Relaxed structures from a DFT study of the reaction MoO2Cl2 → MoO2Cl* + Cl* (dissociative adsorption) on Ru(0001), with a quarter layer of O in hcp hollows (2×2)

They can include metastable forms and reference structures, such as a clean host or a free molecule. Learned potentials proposed many of the starting structures, and made any amorphous part.

A slab (Cl2MoO6Ru64), relaxed in r2SCAN+rVV10 with the first 32 atoms held:
73
Lattice="10.788 0 0 -5.394 9.3427 0 0 0 25" pbc="T T F"
Ru 0 1.557 6
Ru 2.697 1.557 6
Ru 5.394 1.557 6
Ru 8.091 1.557 6
Ru -1.348 3.893 6
Ru 1.349 3.893 6
Ru 4.046 3.893 6
Ru 6.743 3.893 6
Ru -2.697 6.229 6
Ru 0 6.229 6
Ru 2.697 6.229 6
Ru 5.394 6.229 6
Ru -4.045 8.564 6
Ru -1.348 8.564 6
Ru 1.349 8.564 6
Ru 4.046 8.564 6
Ru 1.349 0.779 8.126
Ru 4.045 0.779 8.126
Ru 6.743 0.779 8.126
Ru 9.44 0.779 8.126
Ru 0 3.114 8.126
Ru 2.697 3.114 8.126
Ru 5.394 3.114 8.126
Ru 8.091 3.114 8.126
Ru -1.348 5.45 8.126
Ru 1.349 5.45 8.126
Ru 4.046 5.45 8.126
Ru 6.743 5.45 8.126
Ru -2.697 7.786 8.126
Ru 0 7.786 8.126
Ru 2.697 7.786 8.126
Ru 5.394 7.786 8.126
Ru -0.004 1.56 10.222
Ru 5.389 1.56 10.221
Ru -2.701 6.219 10.2
Ru 2.692 6.233 10.221
Ru 2.693 1.537 10.277
Ru 8.087 1.533 10.285
Ru -1.327 3.901 10.276
Ru 1.322 3.911 10.282
Ru 4.067 3.911 10.282
Ru 6.715 3.902 10.276
Ru -0.002 6.206 10.274
Ru 5.391 6.207 10.274
Ru -4.023 8.577 10.259
Ru -1.378 8.577 10.261
Ru 1.368 8.575 10.284
Ru 4.019 8.576 10.285
Ru 2.693 3.121 12.281
Ru 8.087 3.122 12.279
Ru -0.028 7.786 12.315
Ru 5.413 7.785 12.315
Ru -2.701 7.853 12.339
Ru 6.825 0.739 12.364
Ru 9.35 0.74 12.364
Ru 1.424 0.757 12.355
Ru 3.964 0.757 12.356
Ru -0.006 3.216 12.372
Ru 5.394 3.216 12.371
Ru -1.279 5.398 12.359
Ru 1.267 5.4 12.366
Ru 4.121 5.4 12.364
Ru 6.668 5.398 12.361
Ru 2.694 7.876 12.368
O -0.006 1.57 13.481
O 5.392 1.57 13.481
O 2.695 6.227 13.483
O -2.698 6.213 13.577
Cl -0.257 7.792 14.733
Cl 5.651 7.792 14.732
Mo -2.696 8.013 15.066
O 2.695 0.273 15.582
O -2.701 6.991 16.415

A slab (Cl2MoO6Ru64), relaxed in r2SCAN+rVV10 with the first 32 atoms held:
73
Lattice="10.788 0 0 -5.394 9.3427 0 0 0 25" pbc="T T F"
Ru 0 1.557 6
Ru 2.697 1.557 6
Ru 5.394 1.557 6
Ru 8.091 1.557 6
Ru -1.348 3.893 6
Ru 1.349 3.893 6
Ru 4.046 3.893 6
Ru 6.743 3.893 6
Ru -2.697 6.229 6
Ru 0 6.229 6
Ru 2.697 6.229 6
Ru 5.394 6.229 6
Ru -4.045 8.564 6
Ru -1.348 8.564 6
Ru 1.349 8.564 6
Ru 4.046 8.564 6
Ru 1.349 0.779 8.126
Ru 4.045 0.779 8.126
Ru 6.743 0.779 8.126
Ru 9.44 0.779 8.126
Ru 0 3.114 8.126
Ru 2.697 3.114 8.126
Ru 5.394 3.114 8.126
Ru 8.091 3.114 8.126
Ru -1.348 5.45 8.126
Ru 1.349 5.45 8.126
Ru 4.046 5.45 8.126
Ru 6.743 5.45 8.126
Ru -2.697 7.786 8.126
Ru 0 7.786 8.126
Ru 2.697 7.786 8.126
Ru 5.394 7.786 8.126
Ru -0.002 1.555 10.227
Ru 5.386 1.554 10.226
Ru -2.698 6.236 10.223
Ru 2.696 6.227 10.215
Ru 2.697 1.531 10.267
Ru 8.088 1.534 10.265
Ru -1.328 3.906 10.26
Ru 1.326 3.911 10.278
Ru 4.065 3.911 10.282
Ru 6.717 3.901 10.251
Ru 0 6.204 10.265
Ru 5.392 6.204 10.271
Ru -4.026 8.576 10.281
Ru -1.363 8.583 10.265
Ru 1.367 8.568 10.271
Ru 4.023 8.57 10.262
Ru 6.835 0.725 12.345
Ru 9.326 0.733 12.34
Ru 2.698 3.116 12.298
Ru 8.087 3.13 12.26
Ru 6.684 5.391 12.341
Ru -0.022 7.78 12.271
Ru 5.382 7.797 12.329
Ru 3.996 0.742 12.407
Ru 1.409 0.762 12.4
Ru -0.025 3.227 12.351
Ru 5.412 3.218 12.351
Ru -1.262 5.411 12.362
Ru 1.268 5.411 12.363
Ru 4.122 5.396 12.364
Ru -2.689 7.827 12.38
Ru 2.681 7.871 12.356
O -0.106 1.591 13.452
O 5.499 1.585 13.474
O 2.696 6.214 13.48
O -2.699 6.188 13.668
Cl 2.696 1.756 14.301
O 5.297 7.999 14.373
Mo -3.918 7.286 14.814
O -3.062 8.331 15.808
Cl 6.377 5.374 15.965

A slab (Cl2MoO6Ru64), relaxed in r2SCAN+rVV10 with the first 32 atoms held:
73
Lattice="10.788 0 0 -5.394 9.3427 0 0 0 25" pbc="T T F"
Ru 0 1.557 6
Ru 2.697 1.557 6
Ru 5.394 1.557 6
Ru 8.091 1.557 6
Ru -1.348 3.893 6
Ru 1.348 3.893 6
Ru 4.045 3.893 6
Ru 6.743 3.893 6
Ru -2.697 6.228 6
Ru 0 6.228 6
Ru 2.697 6.228 6
Ru 5.394 6.228 6
Ru -4.045 8.564 6
Ru -1.348 8.564 6
Ru 1.348 8.564 6
Ru 4.045 8.564 6
Ru 1.348 0.779 8.126
Ru 4.045 0.779 8.126
Ru 6.743 0.779 8.126
Ru 9.44 0.779 8.126
Ru 0 3.114 8.126
Ru 2.697 3.114 8.126
Ru 5.394 3.114 8.126
Ru 8.091 3.114 8.126
Ru -1.348 5.45 8.126
Ru 1.348 5.45 8.126
Ru 4.045 5.45 8.126
Ru 6.743 5.45 8.126
Ru -2.697 7.786 8.126
Ru 0 7.786 8.126
Ru 2.697 7.786 8.126
Ru 5.394 7.786 8.126
Ru 0.023 1.576 10.193
Ru 5.39 1.557 10.239
Ru 8.052 1.553 10.234
Ru -2.701 6.231 10.219
Ru 2.69 6.234 10.238
Ru 4.02 8.538 10.235
Ru 2.694 1.535 10.271
Ru -1.33 3.908 10.267
Ru 1.325 3.906 10.27
Ru 4.061 3.906 10.284
Ru 6.722 3.908 10.287
Ru -0.003 6.202 10.291
Ru 5.395 6.208 10.287
Ru -4.026 8.577 10.268
Ru -1.374 8.579 10.291
Ru 1.363 8.577 10.285
Ru 9.482 0.806 12.164
Ru 2.677 3.106 12.278
Ru 8.105 3.1 12.317
Ru -0.022 7.776 12.29
Ru 5.384 7.812 12.317
Ru 3.959 0.736 12.37
Ru 6.814 0.723 12.388
Ru 1.387 0.756 12.366
Ru -0.003 3.165 12.367
Ru 5.377 3.209 12.369
Ru -1.267 5.401 12.369
Ru 1.265 5.4 12.371
Ru 4.115 5.394 12.367
Ru 6.659 5.406 12.367
Ru -2.701 7.887 12.37
Ru 2.681 7.881 12.389
O 5.34 1.577 13.491
O -2.69 6.237 13.477
O 2.683 6.179 13.492
O -0.133 1.487 13.781
O 2.358 9.153 14.13
Cl 8.138 2.871 14.73
Cl 5.202 7.958 14.73
Mo 9.244 0.673 14.914
O 9.338 0.723 16.584

A slab (Cl2MoO6Ru64, net moment 0.7 μB), relaxed in r2SCAN+rVV10 with the first 32 atoms held:
73
Lattice="10.788 0 0 -5.394 9.3427 0 0 0 25" pbc="T T F"
Ru 0 1.557 6
Ru 2.697 1.557 6
Ru 5.394 1.557 6
Ru 8.091 1.557 6
Ru -1.348 3.893 6
Ru 1.348 3.893 6
Ru 4.045 3.893 6
Ru 6.743 3.893 6
Ru -2.697 6.228 6
Ru 0 6.228 6
Ru 2.697 6.228 6
Ru 5.394 6.228 6
Ru -4.045 8.564 6
Ru -1.348 8.564 6
Ru 1.348 8.564 6
Ru 4.045 8.564 6
Ru 1.348 0.779 8.126
Ru 4.045 0.779 8.126
Ru 6.743 0.779 8.126
Ru 9.44 0.779 8.126
Ru 0 3.114 8.126
Ru 2.697 3.114 8.126
Ru 5.394 3.114 8.126
Ru 8.091 3.114 8.126
Ru -1.348 5.45 8.126
Ru 1.348 5.45 8.126
Ru 4.045 5.45 8.126
Ru 6.743 5.45 8.126
Ru -2.697 7.786 8.126
Ru 0 7.786 8.126
Ru 2.697 7.786 8.126
Ru 5.394 7.786 8.126
Ru 0.021 1.575 10.191
Ru 5.389 1.559 10.239
Ru 8.055 1.553 10.234
Ru -2.701 6.231 10.219
Ru 2.692 6.232 10.237
Ru 4.021 8.541 10.234
Ru 2.695 1.533 10.272
Ru -1.33 3.91 10.268
Ru 1.324 3.907 10.272
Ru 4.061 3.906 10.284
Ru 6.722 3.909 10.287
Ru -0.002 6.203 10.291
Ru 5.395 6.208 10.287
Ru -4.024 8.576 10.268
Ru -1.373 8.58 10.291
Ru 1.364 8.578 10.286
Ru 9.483 0.806 12.167
Ru 2.679 3.108 12.279
Ru 8.106 3.102 12.313
Ru -0.021 7.777 12.291
Ru 5.386 7.812 12.313
Ru 3.959 0.738 12.369
Ru 6.818 0.721 12.392
Ru 1.389 0.756 12.366
Ru -0.002 3.166 12.366
Ru 5.377 3.211 12.368
Ru -1.265 5.402 12.37
Ru 1.266 5.4 12.37
Ru 4.117 5.394 12.366
Ru 6.661 5.406 12.366
Ru -2.699 7.888 12.37
Ru 2.682 7.886 12.392
O 5.342 1.58 13.489
O -2.689 6.237 13.477
O 2.686 6.179 13.489
O -0.121 1.493 13.767
O 2.339 9.141 14.116
Cl 8.141 2.88 14.733
Cl 5.212 7.951 14.733
Mo 9.239 0.668 14.916
O 9.328 0.721 16.586

A slab (Cl2MoO6Ru64), relaxed in r2SCAN+rVV10 with the first 32 atoms held:
73
Lattice="10.788 0 0 -5.394 9.3427 0 0 0 25" pbc="T T F"
Ru 0 1.557 6
Ru 2.697 1.557 6
Ru 5.394 1.557 6
Ru 8.091 1.557 6
Ru -1.348 3.893 6
Ru 1.349 3.893 6
Ru 4.046 3.893 6
Ru 6.743 3.893 6
Ru -2.697 6.229 6
Ru 0 6.229 6
Ru 2.697 6.229 6
Ru 5.394 6.229 6
Ru -4.045 8.564 6
Ru -1.348 8.564 6
Ru 1.349 8.564 6
Ru 4.046 8.564 6
Ru 1.349 0.779 8.126
Ru 4.045 0.779 8.126
Ru 6.743 0.779 8.126
Ru 9.44 0.779 8.126
Ru 0 3.114 8.126
Ru 2.697 3.114 8.126
Ru 5.394 3.114 8.126
Ru 8.091 3.114 8.126
Ru -1.348 5.45 8.126
Ru 1.349 5.45 8.126
Ru 4.046 5.45 8.126
Ru 6.743 5.45 8.126
Ru -2.697 7.786 8.126
Ru 0 7.786 8.126
Ru 2.697 7.786 8.126
Ru 5.394 7.786 8.126
Ru -0.005 1.562 10.237
Ru 5.388 1.567 10.24
Ru 6.717 3.899 10.224
Ru -2.682 6.238 10.222
Ru 2.699 6.226 10.242
Ru 2.694 1.541 10.279
Ru 8.092 1.526 10.263
Ru -1.327 3.915 10.259
Ru 1.321 3.906 10.273
Ru 4.052 3.919 10.278
Ru -0.007 6.203 10.265
Ru 5.387 6.204 10.266
Ru -4.039 8.574 10.281
Ru -1.366 8.589 10.27
Ru 1.365 8.585 10.268
Ru 4.031 8.572 10.278
Ru 2.681 3.134 12.278
Ru 8.089 3.124 12.254
Ru 5.404 3.17 12.329
Ru 6.713 5.376 12.315
Ru 0.01 7.772 12.268
Ru 5.38 7.793 12.344
Ru 2.67 7.903 12.344
Ru 6.832 0.74 12.357
Ru 9.345 0.741 12.357
Ru 1.398 0.765 12.372
Ru 3.997 0.763 12.378
Ru -0.016 3.221 12.362
Ru -1.283 5.404 12.376
Ru 1.234 5.409 12.358
Ru -2.687 7.859 12.369
Ru 4.07 5.378 12.469
O -0.059 1.595 13.482
O 5.456 1.584 13.498
O 2.565 6.308 13.477
O -2.726 6.218 13.579
Cl 2.726 0.034 14.338
O 5.415 7.706 14.431
O 4.502 4.998 14.607
Mo 5.924 6.009 14.552
Cl 7.103 5.444 16.413

A slab (Cl2MoO6Ru64), relaxed in r2SCAN+rVV10 with the first 32 atoms held:
73
Lattice="10.788 0 0 -5.394 9.3427 0 0 0 25" pbc="T T F"
Ru 0 1.557 6
Ru 2.697 1.557 6
Ru 5.394 1.557 6
Ru 8.091 1.557 6
Ru -1.348 3.893 6
Ru 1.349 3.893 6
Ru 4.046 3.893 6
Ru 6.743 3.893 6
Ru -2.697 6.229 6
Ru 0 6.229 6
Ru 2.697 6.229 6
Ru 5.394 6.229 6
Ru -4.045 8.564 6
Ru -1.348 8.564 6
Ru 1.349 8.564 6
Ru 4.046 8.564 6
Ru 1.349 0.779 8.126
Ru 4.045 0.779 8.126
Ru 6.743 0.779 8.126
Ru 9.44 0.779 8.126
Ru 0 3.114 8.126
Ru 2.697 3.114 8.126
Ru 5.394 3.114 8.126
Ru 8.091 3.114 8.126
Ru -1.348 5.45 8.126
Ru 1.349 5.45 8.126
Ru 4.046 5.45 8.126
Ru 6.743 5.45 8.126
Ru -2.697 7.786 8.126
Ru 0 7.786 8.126
Ru 2.697 7.786 8.126
Ru 5.394 7.786 8.126
Ru -0.006 1.559 10.216
Ru 5.387 1.562 10.22
Ru -2.699 6.226 10.22
Ru 2.695 6.231 10.221
Ru -1.369 8.579 10.249
Ru 2.695 1.536 10.278
Ru 8.089 1.538 10.284
Ru -1.324 3.9 10.273
Ru 1.326 3.907 10.283
Ru 4.067 3.906 10.279
Ru 6.714 3.899 10.259
Ru -0.003 6.209 10.263
Ru 5.394 6.206 10.27
Ru -4.02 8.569 10.277
Ru 1.362 8.574 10.279
Ru 4.024 8.576 10.277
Ru 2.697 3.118 12.282
Ru 8.085 3.132 12.275
Ru 6.679 5.386 12.345
Ru -0.023 7.781 12.297
Ru 5.382 7.79 12.332
Ru 3.955 0.749 12.357
Ru 6.821 0.746 12.362
Ru 9.346 0.745 12.361
Ru 1.428 0.762 12.357
Ru -0.007 3.214 12.368
Ru 5.392 3.211 12.363
Ru -1.274 5.391 12.356
Ru 1.266 5.396 12.363
Ru 4.129 5.389 12.358
Ru -2.704 7.864 12.371
Ru 2.693 7.885 12.364
O -0.001 1.574 13.473
O 5.384 1.574 13.474
O 2.711 6.208 13.451
O -2.713 6.228 13.642
O 5.276 7.984 14.369
Cl 0.08 7.763 14.59
Mo -3.88 7.406 14.804
O -3.111 8.567 15.733
Cl 6.555 5.546 16.078

A slab (Cl2MoO6Ru64), relaxed in r2SCAN+rVV10 with the first 32 atoms held:
73
Lattice="10.788 0 0 -5.394 9.3427 0 0 0 25" pbc="T T F"
Ru 0 1.557 6
Ru 2.697 1.557 6
Ru 5.394 1.557 6
Ru 8.091 1.557 6
Ru -1.348 3.893 6
Ru 1.348 3.893 6
Ru 4.045 3.893 6
Ru 6.743 3.893 6
Ru -2.697 6.228 6
Ru 0 6.228 6
Ru 2.697 6.228 6
Ru 5.394 6.228 6
Ru -4.045 8.564 6
Ru -1.348 8.564 6
Ru 1.348 8.564 6
Ru 4.045 8.564 6
Ru 1.348 0.779 8.126
Ru 4.045 0.779 8.126
Ru 6.743 0.779 8.126
Ru 9.44 0.779 8.126
Ru 0 3.114 8.126
Ru 2.697 3.114 8.126
Ru 5.394 3.114 8.126
Ru 8.091 3.114 8.126
Ru -1.348 5.45 8.126
Ru 1.348 5.45 8.126
Ru 4.045 5.45 8.126
Ru 6.743 5.45 8.126
Ru -2.697 7.786 8.126
Ru 0 7.786 8.126
Ru 2.697 7.786 8.126
Ru 5.394 7.786 8.126
Ru 0.001 1.552 10.226
Ru 5.383 1.554 10.227
Ru -1.332 3.904 10.241
Ru 6.72 3.891 10.219
Ru 2.696 6.218 10.215
Ru 2.693 1.532 10.267
Ru 8.091 1.538 10.279
Ru 1.33 3.911 10.281
Ru 4.068 3.916 10.286
Ru -2.706 6.237 10.253
Ru 0.007 6.211 10.261
Ru 5.389 6.209 10.265
Ru -4.038 8.58 10.278
Ru -1.348 8.587 10.261
Ru 1.362 8.566 10.281
Ru 4.033 8.567 10.277
Ru 9.335 0.731 12.348
Ru 2.696 3.116 12.307
Ru -0.009 3.2 12.34
Ru 5.395 3.201 12.343
Ru 8.087 3.153 12.258
Ru -1.324 5.421 12.312
Ru -2.649 7.828 12.335
Ru -0.021 7.768 12.277
Ru 5.408 7.771 12.319
Ru 6.843 0.718 12.356
Ru 1.392 0.762 12.388
Ru 4.016 0.764 12.388
Ru 1.253 5.397 12.361
Ru 4.125 5.384 12.364
Ru 6.724 5.41 12.387
Ru 2.688 7.864 12.358
O -0.108 1.578 13.472
O 5.508 1.583 13.478
O 2.684 6.207 13.473
O -2.733 4.935 13.922
Cl 2.696 1.651 14.296
O -2.397 7.741 14.445
Mo -3.523 6.429 14.826
Cl 5.255 7.703 14.762
O 7.156 5.92 16.433

A slab (Cl2MoO6Ru64, net moment 0.7 μB), relaxed in r2SCAN+rVV10 with the first 32 atoms held:
73
Lattice="10.788 0 0 -5.394 9.3427 0 0 0 22.5" pbc="T T F"
Ru 0 1.557 6
Ru 2.697 1.557 6
Ru 5.394 1.557 6
Ru 8.091 1.557 6
Ru -1.348 3.893 6
Ru 1.348 3.893 6
Ru 4.045 3.893 6
Ru 6.743 3.893 6
Ru -2.697 6.228 6
Ru 0 6.228 6
Ru 2.697 6.228 6
Ru 5.394 6.228 6
Ru -4.045 8.564 6
Ru -1.348 8.564 6
Ru 1.348 8.564 6
Ru 4.045 8.564 6
Ru 1.348 0.779 8.126
Ru 4.045 0.779 8.126
Ru 6.743 0.779 8.126
Ru 9.44 0.779 8.126
Ru 0 3.114 8.126
Ru 2.697 3.114 8.126
Ru 5.394 3.114 8.126
Ru 8.091 3.114 8.126
Ru -1.348 5.45 8.126
Ru 1.348 5.45 8.126
Ru 4.045 5.45 8.126
Ru 6.743 5.45 8.126
Ru -2.697 7.786 8.126
Ru 0 7.786 8.126
Ru 2.697 7.786 8.126
Ru 5.394 7.786 8.126
Ru -0.004 1.561 10.239
Ru 5.389 1.561 10.237
Ru -2.701 6.202 10.192
Ru 2.692 6.23 10.22
Ru -4.06 8.598 10.234
Ru -1.34 8.598 10.235
Ru 2.694 1.537 10.286
Ru 8.088 1.537 10.284
Ru -1.329 3.907 10.271
Ru 1.323 3.906 10.291
Ru 4.066 3.908 10.291
Ru 6.718 3.907 10.272
Ru 0 6.204 10.269
Ru 5.388 6.204 10.268
Ru 1.366 8.574 10.287
Ru 4.022 8.575 10.287
Ru -2.699 7.736 12.167
Ru 2.694 3.138 12.29
Ru 8.088 3.133 12.279
Ru -0.026 7.779 12.313
Ru 5.412 7.779 12.314
Ru 1.435 0.743 12.391
Ru 3.951 0.741 12.393
Ru 6.826 0.745 12.367
Ru 9.347 0.744 12.368
Ru -0.007 3.209 12.368
Ru 5.395 3.211 12.37
Ru -1.309 5.426 12.366
Ru 1.257 5.4 12.37
Ru 4.129 5.402 12.369
Ru 6.695 5.424 12.367
Ru 2.694 7.878 12.366
O -0.046 1.591 13.489
O 5.431 1.591 13.489
O 2.692 6.216 13.477
O -2.702 6.362 13.768
O 2.695 0.405 14.115
Cl -0.234 7.858 14.734
Cl 5.625 7.852 14.735
Mo -2.7 8.01 14.918
O -2.7 7.909 16.588

A slab (Cl2MoO6Ru64), relaxed in r2SCAN+rVV10 with the first 32 atoms held:
73
Lattice="10.788 0 0 -5.394 9.3427 0 0 0 22.5" pbc="T T F"
Ru 0 1.557 6
Ru 2.697 1.557 6
Ru 5.394 1.557 6
Ru 8.091 1.557 6
Ru -1.348 3.893 6
Ru 1.349 3.893 6
Ru 4.046 3.893 6
Ru 6.743 3.893 6
Ru -2.697 6.229 6
Ru 0 6.229 6
Ru 2.697 6.229 6
Ru 5.394 6.229 6
Ru -4.045 8.564 6
Ru -1.348 8.564 6
Ru 1.349 8.564 6
Ru 4.046 8.564 6
Ru 1.349 0.779 8.126
Ru 4.045 0.779 8.126
Ru 6.743 0.779 8.126
Ru 9.44 0.779 8.126
Ru 0 3.114 8.126
Ru 2.697 3.114 8.126
Ru 5.394 3.114 8.126
Ru 8.091 3.114 8.126
Ru -1.348 5.45 8.126
Ru 1.349 5.45 8.126
Ru 4.046 5.45 8.126
Ru 6.743 5.45 8.126
Ru -2.697 7.786 8.126
Ru 0 7.786 8.126
Ru 2.697 7.786 8.126
Ru 5.394 7.786 8.126
Ru -0.004 1.56 10.222
Ru 5.388 1.56 10.221
Ru -2.701 6.219 10.2
Ru 2.692 6.233 10.221
Ru 2.693 1.537 10.277
Ru 8.087 1.533 10.285
Ru -1.327 3.901 10.276
Ru 1.322 3.911 10.282
Ru 4.067 3.911 10.282
Ru 6.715 3.902 10.276
Ru -0.002 6.206 10.274
Ru 5.391 6.207 10.274
Ru -4.023 8.577 10.259
Ru -1.378 8.577 10.26
Ru 1.368 8.576 10.284
Ru 4.019 8.576 10.285
Ru 2.693 3.121 12.281
Ru 8.087 3.122 12.279
Ru -0.029 7.785 12.315
Ru 5.413 7.785 12.315
Ru -2.701 7.853 12.338
Ru 6.825 0.739 12.364
Ru 9.35 0.74 12.365
Ru 1.424 0.756 12.355
Ru 3.964 0.757 12.356
Ru -0.007 3.216 12.372
Ru 5.394 3.216 12.371
Ru -1.28 5.398 12.358
Ru 1.267 5.4 12.366
Ru 4.122 5.4 12.364
Ru 6.668 5.399 12.36
Ru 2.694 7.876 12.368
O -0.005 1.57 13.481
O 5.392 1.57 13.481
O 2.695 6.227 13.483
O -2.699 6.214 13.577
Cl -0.258 7.788 14.733
Cl 5.65 7.788 14.733
Mo -2.697 8.005 15.069
O 2.694 0.265 15.585
O -2.701 6.982 16.416

A slab (Cl2MoO6Ru64), relaxed in r2SCAN+rVV10 with the first 32 atoms held:
73
Lattice="10.788 0 0 -5.394 9.3427 0 0 0 22.5" pbc="T T F"
Ru 0 1.557 6
Ru 2.697 1.557 6
Ru 5.394 1.557 6
Ru 8.091 1.557 6
Ru -1.348 3.893 6
Ru 1.349 3.893 6
Ru 4.046 3.893 6
Ru 6.743 3.893 6
Ru -2.697 6.229 6
Ru 0 6.229 6
Ru 2.697 6.229 6
Ru 5.394 6.229 6
Ru -4.045 8.564 6
Ru -1.348 8.564 6
Ru 1.349 8.564 6
Ru 4.046 8.564 6
Ru 1.349 0.779 8.126
Ru 4.045 0.779 8.126
Ru 6.743 0.779 8.126
Ru 9.44 0.779 8.126
Ru 0 3.114 8.126
Ru 2.697 3.114 8.126
Ru 5.394 3.114 8.126
Ru 8.091 3.114 8.126
Ru -1.348 5.45 8.126
Ru 1.349 5.45 8.126
Ru 4.046 5.45 8.126
Ru 6.743 5.45 8.126
Ru -2.697 7.786 8.126
Ru 0 7.786 8.126
Ru 2.697 7.786 8.126
Ru 5.394 7.786 8.126
Ru -0.002 1.555 10.227
Ru 5.386 1.554 10.226
Ru -2.698 6.236 10.223
Ru 2.696 6.227 10.215
Ru 2.697 1.531 10.267
Ru 8.088 1.534 10.265
Ru -1.328 3.906 10.26
Ru 1.326 3.911 10.278
Ru 4.065 3.911 10.282
Ru 6.717 3.901 10.251
Ru 0 6.204 10.265
Ru 5.392 6.204 10.27
Ru -4.026 8.576 10.281
Ru -1.363 8.583 10.265
Ru 1.367 8.569 10.271
Ru 4.023 8.57 10.262
Ru 6.835 0.725 12.345
Ru 9.326 0.733 12.34
Ru 2.698 3.116 12.298
Ru 8.087 3.13 12.26
Ru 6.685 5.391 12.341
Ru -0.022 7.78 12.271
Ru 5.382 7.797 12.329
Ru 3.996 0.742 12.407
Ru 1.409 0.762 12.4
Ru -0.025 3.227 12.351
Ru 5.412 3.218 12.351
Ru -1.262 5.411 12.362
Ru 1.268 5.411 12.363
Ru 4.122 5.396 12.364
Ru -2.689 7.827 12.38
Ru 2.681 7.871 12.356
O -0.106 1.591 13.452
O 5.499 1.586 13.474
O 2.696 6.214 13.48
O -2.7 6.188 13.669
Cl 2.696 1.755 14.301
O 5.296 7.999 14.373
Mo -3.921 7.285 14.813
O -3.063 8.33 15.807
Cl 6.373 5.373 15.964

A slab (Cl2MoO6Ru64), relaxed in r2SCAN+rVV10 with the first 32 atoms held:
73
Lattice="10.788 0 0 -5.394 9.3427 0 0 0 22.5" pbc="T T F"
Ru 0 1.557 6
Ru 2.697 1.557 6
Ru 5.394 1.557 6
Ru 8.091 1.557 6
Ru -1.348 3.893 6
Ru 1.348 3.893 6
Ru 4.045 3.893 6
Ru 6.743 3.893 6
Ru -2.697 6.228 6
Ru 0 6.228 6
Ru 2.697 6.228 6
Ru 5.394 6.228 6
Ru -4.045 8.564 6
Ru -1.348 8.564 6
Ru 1.348 8.564 6
Ru 4.045 8.564 6
Ru 1.348 0.779 8.126
Ru 4.045 0.779 8.126
Ru 6.743 0.779 8.126
Ru 9.44 0.779 8.126
Ru 0 3.114 8.126
Ru 2.697 3.114 8.126
Ru 5.394 3.114 8.126
Ru 8.091 3.114 8.126
Ru -1.348 5.45 8.126
Ru 1.348 5.45 8.126
Ru 4.045 5.45 8.126
Ru 6.743 5.45 8.126
Ru -2.697 7.786 8.126
Ru 0 7.786 8.126
Ru 2.697 7.786 8.126
Ru 5.394 7.786 8.126
Ru 0.023 1.576 10.193
Ru 5.39 1.557 10.239
Ru 8.052 1.553 10.234
Ru -2.701 6.231 10.219
Ru 2.69 6.234 10.238
Ru 4.02 8.538 10.235
Ru 2.694 1.535 10.271
Ru -1.33 3.908 10.267
Ru 1.325 3.906 10.27
Ru 4.061 3.906 10.284
Ru 6.722 3.908 10.287
Ru -0.003 6.202 10.291
Ru 5.395 6.208 10.287
Ru -4.026 8.577 10.268
Ru -1.374 8.579 10.291
Ru 1.363 8.577 10.285
Ru 9.482 0.806 12.164
Ru 2.677 3.106 12.278
Ru 8.105 3.1 12.317
Ru -0.022 7.776 12.29
Ru 5.384 7.812 12.317
Ru 3.959 0.736 12.37
Ru 6.814 0.723 12.388
Ru 1.387 0.756 12.366
Ru -0.003 3.165 12.367
Ru 5.377 3.209 12.369
Ru -1.267 5.401 12.369
Ru 1.265 5.4 12.371
Ru 4.115 5.394 12.367
Ru 6.659 5.406 12.367
Ru -2.701 7.887 12.37
Ru 2.681 7.881 12.389
O 5.34 1.577 13.491
O -2.69 6.237 13.477
O 2.683 6.179 13.492
O -0.133 1.487 13.781
O 2.358 9.153 14.13
Cl 8.138 2.871 14.73
Cl 5.202 7.958 14.73
Mo 9.244 0.673 14.914
O 9.338 0.724 16.584

A slab (Cl2MoO6Ru64, net moment 0.7 μB), relaxed in r2SCAN+rVV10 with the first 32 atoms held:
73
Lattice="10.788 0 0 -5.394 9.3427 0 0 0 22.5" pbc="T T F"
Ru 0 1.557 6
Ru 2.697 1.557 6
Ru 5.394 1.557 6
Ru 8.091 1.557 6
Ru -1.348 3.893 6
Ru 1.348 3.893 6
Ru 4.045 3.893 6
Ru 6.743 3.893 6
Ru -2.697 6.228 6
Ru 0 6.228 6
Ru 2.697 6.228 6
Ru 5.394 6.228 6
Ru -4.045 8.564 6
Ru -1.348 8.564 6
Ru 1.348 8.564 6
Ru 4.045 8.564 6
Ru 1.348 0.779 8.126
Ru 4.045 0.779 8.126
Ru 6.743 0.779 8.126
Ru 9.44 0.779 8.126
Ru 0 3.114 8.126
Ru 2.697 3.114 8.126
Ru 5.394 3.114 8.126
Ru 8.091 3.114 8.126
Ru -1.348 5.45 8.126
Ru 1.348 5.45 8.126
Ru 4.045 5.45 8.126
Ru 6.743 5.45 8.126
Ru -2.697 7.786 8.126
Ru 0 7.786 8.126
Ru 2.697 7.786 8.126
Ru 5.394 7.786 8.126
Ru 0.021 1.575 10.191
Ru 5.389 1.559 10.239
Ru 8.055 1.553 10.234
Ru -2.701 6.231 10.219
Ru 2.692 6.232 10.237
Ru 4.021 8.541 10.234
Ru 2.695 1.533 10.272
Ru -1.33 3.91 10.268
Ru 1.324 3.907 10.272
Ru 4.061 3.906 10.284
Ru 6.722 3.909 10.287
Ru -0.002 6.203 10.291
Ru 5.395 6.208 10.287
Ru -4.024 8.576 10.268
Ru -1.373 8.58 10.291
Ru 1.364 8.578 10.286
Ru 9.483 0.806 12.167
Ru 2.679 3.108 12.279
Ru 8.106 3.102 12.313
Ru -0.021 7.777 12.291
Ru 5.386 7.812 12.313
Ru 3.959 0.738 12.369
Ru 6.818 0.721 12.392
Ru 1.389 0.756 12.366
Ru -0.002 3.166 12.366
Ru 5.377 3.211 12.368
Ru -1.265 5.402 12.37
Ru 1.266 5.4 12.37
Ru 4.117 5.394 12.366
Ru 6.661 5.406 12.366
Ru -2.699 7.888 12.37
Ru 2.682 7.886 12.392
O 5.342 1.58 13.489
O -2.689 6.237 13.477
O 2.686 6.179 13.49
O -0.121 1.493 13.767
O 2.339 9.141 14.116
Cl 8.141 2.88 14.733
Cl 5.212 7.951 14.733
Mo 9.239 0.668 14.916
O 9.328 0.721 16.586
